Relaxed surfaces of ZnCdSb4 (P212121)

Miller indices refer to the conventional cell with roughly a = 6.1 Å, b = 6.1 Å, c = 21.5 Å. A slab's termination, or an adsorbate's site, needn't be the most stable one. Unless it was free, the lattice is the bulk crystal's, which may come from another functional.

A (001) slab (4 Cd, 16 Sb and 4 Zn atoms), relaxed in r2SCAN with the first 12 atoms held:
24
Lattice="6.0628 0 0 0 6.0898 0 0 0 33.9208" pbc="T T F"
Cd 5.35 2.147 12.499
Sb 3.325 4.12 12.517
Sb 4.374 0.045 14.141
Sb 1.342 3 14.209
Sb 0.294 5.015 15.833
Cd 2.319 0.898 15.852
Sb 3.581 2.078 18.069
Zn 5.448 3.995 18.108
Sb 1.4 2.997 19.589
Sb 4.663 6.042 19.64
Zn 0.615 0.95 21.122
Sb 2.482 5.123 21.16
Sb 5.669 4.166 6.968
Zn 3.937 2.366 7.759
Sb 1.58 3.148 8.699
Sb 4.489 6.076 8.772
Zn 2.415 5.148 10.249
Sb 0.565 0.987 10.285
Sb 5.772 1.964 23.393
Cd 3.742 3.926 23.368
Sb 4.642 6.084 25.02
Sb 1.722 3.039 25.097
Cd 1.014 5.501 26.232
Sb 2.946 1.295 26.895

A (013) slab (12 Cd, 48 Sb and 12 Zn atoms), relaxed in r2SCAN with the first 28 atoms held:
72
Lattice="6.0628 0 0 0 28.4112 0 0 0 28.2653" pbc="T T F"
Zn 5.448 7.389 11.559
Sb 1.4 5.613 11.748
Sb 4.431 19.841 11.854
Zn 2.416 18.065 12.042
Cd 2.319 11.041 12.401
Zn 3.647 22.331 12.436
Sb 3.325 15.667 12.724
Sb 4.721 27.909 12.911
Sb 1.342 13.652 12.954
Sb 5.769 2.037 13.409
Cd 0.712 26.05 13.357
Sb 0.55 19.268 13.535
Sb 5.513 23.593 13.879
Sb 4.663 7.532 14.112
Sb 1.632 21.838 14.153
Sb 2.482 5.777 14.386
Sb 3.581 10.102 14.731
Cd 3.744 3.32 14.908
Sb 2.738 27.333 14.856
Sb 4.374 15.718 15.311
Sb 1.689 1.461 15.354
Sb 0.294 13.703 15.542
Zn 0.615 7.039 15.829
Cd 5.35 18.329 15.865
Zn 5.448 11.305 16.223
Sb 1.4 9.529 16.411
Sb 4.431 23.757 16.518
Zn 2.416 21.981 16.706
Sb 4.614 15.767 6.939
Sb 3.379 11.573 7.916
Sb 4.5 23.996 7.937
Zn 2.812 14.152 8.014
Sb 0.997 9.951 8.052
Zn 3.847 17.85 8.227
Sb 5.9 26.376 8.497
Cd 2.479 7.76 8.637
Sb 0.532 15.284 8.889
Cd 0.408 22.371 9.031
Sb 5.52 19.671 9.204
Sb 4.768 3.36 9.421
Sb 1.565 17.86 9.547
Cd 3.874 27.457 10.072
Sb 3.745 5.919 10.213
Sb 2.776 23.375 10.158
Sb 2.847 1.684 10.36
Sb 4.288 11.749 10.551
Sb 1.626 25.874 10.662
Sb 0.282 9.784 10.807
Zn 0.783 3.083 11.22
Cd 5.314 14.331 11.198
Zn 3.814 26.287 17.045
Cd 2.283 15.039 17.067
Sb 3.314 19.586 17.458
Sb 4.658 3.496 17.603
Sb 1.256 17.621 17.714
Sb 5.879 27.686 17.905
Sb 5.807 5.995 18.107
Sb 0.714 23.451 18.052
Cd 0.843 1.913 18.194
Sb 4.596 11.51 18.718
Sb 1.736 26.01 18.845
Sb 2.488 9.699 19.061
Cd 3.439 6.999 19.234
Sb 3.563 14.086 19.376
Cd 5.51 21.61 19.628
Sb 2.869 2.994 19.768
Zn 0.816 11.52 20.038
Sb 4.029 19.419 20.213
Sb 1.469 5.374 20.329
Zn 5.844 15.218 20.251
Sb 0.348 17.797 20.35
Sb 1.582 13.603 21.326

A (014) slab (12 Cd, 48 Sb and 12 Zn atoms), relaxed in r2SCAN with the first 24 atoms held:
72
Lattice="6.0628 0 0 0 32.6619 0 0 0 24.6316" pbc="T T F"
Sb 4.721 1.825 11.247
Sb 4.663 9.949 11.289
Sb 4.374 18.223 11.306
Sb 5.769 4.41 11.378
Sb 4.431 26.351 11.353
Sb 3.581 12.581 11.534
Cd 5.35 20.885 11.481
Zn 3.647 28.899 11.573
Sb 2.482 8.251 11.81
Sb 0.294 16.261 11.822
Zn 2.416 24.62 11.793
Cd 0.712 0.05 11.954
Cd 3.744 5.894 12.678
Zn 5.448 13.985 12.839
Sb 3.325 22.344 12.81
Sb 5.513 30.354 12.821
Zn 0.615 9.706 13.058
Sb 0.55 26.024 13.098
Cd 2.319 17.72 13.15
Sb 2.738 1.534 13.254
Sb 1.4 12.254 13.279
Sb 1.342 20.383 13.325
Sb 1.632 28.656 13.343
Sb 1.689 4.118 13.385
Sb 4.198 13.23 6.873
Sb 4.707 21.715 6.935
Sb 4.48 29.943 6.898
Sb 5.849 32.397 7.124
Sb 3.514 8.053 7.354
Sb 4.688 5.473 7.47
Cd 5.008 15.689 7.87
Zn 3.87 23.913 7.996
Sb 2.799 3.729 8.194
Sb 6.045 11.761 8.239
Zn 2.831 20.453 8.24
Cd 0.401 28.511 8.204
Cd 3.865 1.109 8.544
Zn 5.35 9.304 8.746
Sb 3.332 17.837 8.728
Sb 5.534 25.847 8.752
Zn 0.838 5.196 9.095
Cd 2.315 13.125 9.067
Sb 0.521 21.489 9.05
Sb 1.427 7.775 9.21
Sb 2.76 29.657 9.184
Sb 1.385 15.842 9.277
Sb 1.593 24.109 9.331
Sb 1.623 32.215 9.295
Sb 4.654 6.39 15.337
Sb 4.625 14.496 15.301
Sb 5.792 8.948 15.448
Sb 4.416 22.764 15.354
Sb 4.458 30.83 15.421
Zn 3.87 0.747 15.537
Sb 3.553 17.116 15.581
Cd 5.346 25.48 15.565
Sb 2.502 12.759 15.879
Sb 0.3 20.768 15.904
Zn 2.319 29.301 15.885
Cd 0.833 4.834 16.088
Sb 5.83 2.215 16.437
Cd 3.433 10.094 16.428
Zn 5.862 18.152 16.391
Sb 3.014 26.845 16.392
Zn 0.838 14.692 16.636
Cd 1.977 22.916 16.762
Sb 1.656 0.471 17.162
Sb 0.482 30.552 17.277
Sb 2.817 6.208 17.507
Sb 1.448 8.663 17.734
Sb 1.676 16.891 17.697
Sb 1.167 25.375 17.759
